Relaxed surfaces of RbLuO2 (R-3m)

Miller indices refer to the conventional cell with roughly a = 3.4 Å, c = 19.3 Å. A slab's termination, or an adsorbate's site, needn't be the most stable one. Unless it was free, the lattice is the bulk crystal's, which may come from another functional.

A (10-14) slab (6 Lu, 12 O and 6 Rb atoms), relaxed in r2SCAN+rVV10:
24
Lattice="3.3958 0 0 0 7.5588 0 0 0 28.9718" pbc="T T F"
Rb 1.698 2.92 7.85
O 0 5.335 8.11
Lu 1.698 6.687 8.399
O 0 0.659 8.478
O 1.698 6.833 10.508
Lu 0 0.794 10.715
Rb 0 4.449 10.711
O 1.698 2.215 10.966
O 0 0.796 12.974
Lu 1.698 2.255 13.242
Rb 1.698 6.04 13.213
O 0 3.726 13.491
O 1.698 2.307 15.481
Lu 0 3.778 15.729
Rb 0 7.552 15.759
O 1.698 5.238 15.998
O 0 3.818 18.005
Rb 1.698 1.585 18.261
Lu 1.698 5.24 18.257
O 0 6.759 18.464
O 1.698 5.375 20.494
Lu 0 6.905 20.573
O 1.698 0.698 20.862
Rb 0 3.114 21.122

A (0001) slab (4 Lu, 8 O and 4 Rb atoms), relaxed in r2SCAN+rVV10:
16
Lattice="3.3958 0 0 0 5.8817 0 0 0 28.8245" pbc="T T F"
Rb 0 0.132 8.249
O 1.698 4.975 10.025
O 0 1.911 10.13
Lu 0 3.903 11.115
Lu 1.698 0.997 11.259
O 1.698 2.982 12.283
O 0 5.852 12.342
Rb 0 1.984 14.44
Rb 1.698 4.878 14.385
O 1.698 1.01 16.482
O 0 3.88 16.541
Lu 0 5.865 17.565
Lu 1.698 2.959 17.71
O 1.698 4.951 18.695
O 0 1.887 18.8
Rb 1.698 0.848 20.575

A (10-17) slab (14 Lu, 28 O and 14 Rb atoms), relaxed in r2SCAN+rVV10:
56
Lattice="6.7916 0 0 -1.6979 9.4259 0 0 0 30.0134" pbc="T T F"
Rb 5.095 8.873 7.752
O -0.057 7.172 8.879
O 3.452 7.173 8.881
Lu 1.698 5.78 9.17
O 0.023 4.33 9.289
O 3.372 4.339 9.297
Lu 5.095 5.687 9.266
Rb 1.725 2.102 9.744
Rb 5.061 2.066 9.768
O -0.002 0.008 10.753
O 3.398 0.013 10.847
Lu 0.009 7.998 10.958
Lu 3.388 7.992 10.963
O 1.697 6.48 11.165
O 5.095 6.459 11.23
Rb 0.016 4.236 12.047
Rb 3.381 4.24 12.053
O 1.698 2.136 12.837
O 5.094 2.14 12.827
Lu 0 0.666 12.971
Lu 3.396 0.661 12.983
O -0.01 8.605 13.122
O 3.406 8.603 13.128
Rb 1.696 6.436 13.997
Rb 5.096 6.438 14.003
O 0.003 4.263 14.889
O 3.392 4.259 14.869
Lu 1.698 2.777 15.011
Lu 5.093 2.783 15.002
O -0.003 1.297 15.125
O 3.399 1.301 15.144
Rb -0.003 8.548 16.01
Rb 3.398 8.551 16.017
O 1.688 6.383 16.885
O 5.103 6.381 16.892
Lu 0 4.895 17.043
Lu 3.396 4.899 17.031
O 1.697 3.42 17.186
O 5.094 3.425 17.176
Rb -0.016 1.324 17.966
Rb 3.411 1.32 17.961
O -0.002 8.528 18.783
O 3.397 8.506 18.848
Lu 1.706 6.994 19.051
Lu 5.084 6.988 19.055
O 3.394 5.548 19.167
O 0.002 5.552 19.26
Rb 1.73 3.494 20.245
Rb 5.067 3.459 20.269
O -0.023 1.231 20.724
O 3.42 1.222 20.716
Lu -0.001 9.299 20.748
Lu 3.396 9.206 20.844
O 1.641 7.813 21.132
O 5.15 7.814 21.134
Rb -0.001 6.113 22.262

A (10-11) slab (10 Lu, 20 O and 10 Rb atoms), relaxed in r2SCAN+rVV10:
40
Lattice="6.7531 0 0 1.7076 6.5734 0 0 0 30.4379" pbc="T T F"
Rb 2.534 6.362 7.265
O 2.72 0.987 8.669
O 3.581 4.393 8.69
Lu 4.093 2.449 9.523
Lu 5.045 5.703 9.597
O 5.037 0.468 10.234
O 5.85 3.718 10.264
Rb 0.781 1.57 10.623
Rb 1.64 4.82 10.653
O 3.412 2.616 11.526
O 4.289 5.909 11.555
Lu 4.26 0.656 12.349
Lu 5.103 3.929 12.354
O 5.872 1.984 13.121
O 6.724 5.269 13.117
Rb 1.702 3.064 13.72
Rb 2.56 6.354 13.714
O 3.443 0.862 14.423
O 4.291 4.146 14.431
Lu 5.084 2.188 15.219
Lu 5.938 5.475 15.219
O 5.878 0.229 16.007
O 6.725 3.514 16.015
Rb 1.713 1.311 16.718
Rb 2.562 4.595 16.724
O 4.296 2.391 17.317
O 5.151 5.68 17.321
Lu 5.065 0.447 18.084
Lu 5.908 3.719 18.089
O 6.757 1.76 18.912
O 7.587 5.04 18.883
Rb 2.634 2.805 19.815
Rb 3.483 6.129 19.785
O 4.318 0.658 20.174
O 5.131 3.907 20.204
Lu 6.831 5.246 20.841
Lu 6.076 1.926 20.915
O 8.295 6.556 21.748
O 7.448 3.388 21.769
Rb 2.589 4.587 23.173

A (10-14) slab (8 Lu, 16 O and 8 Rb atoms), relaxed in r2SCAN+rVV10 with the first 8 atoms held:
32
Lattice="3.3958 0 0 0 7.5588 0 0 0 34.0002" pbc="T T F"
O 1.698 2.302 15.493
Rb 0 0 15.743
Lu 0 3.779 15.743
O 1.698 5.256 15.993
O 0 3.828 18.007
Rb 1.698 1.526 18.257
Lu 1.698 5.305 18.257
O 0 6.782 18.508
Rb 1.698 2.92 7.854
O 0 5.336 8.114
Lu 1.698 6.687 8.404
O 0 0.658 8.483
O 1.698 6.832 10.513
Lu 0 0.792 10.722
Rb 0 4.446 10.715
O 1.698 2.214 10.973
O 0 0.796 12.98
Lu 1.698 2.258 13.249
Rb 1.698 6.034 13.215
O 0 3.724 13.497
O 1.698 5.361 20.503
Rb 0 3.05 20.785
Lu 0 6.827 20.751
O 1.698 0.73 21.02
O 0 6.87 23.027
Lu 1.698 0.733 23.278
Rb 1.698 4.639 23.286
O 0 2.253 23.487
O 1.698 0.867 25.517
Lu 0 2.398 25.596
O 1.698 3.749 25.886
Rb 0 6.164 26.146
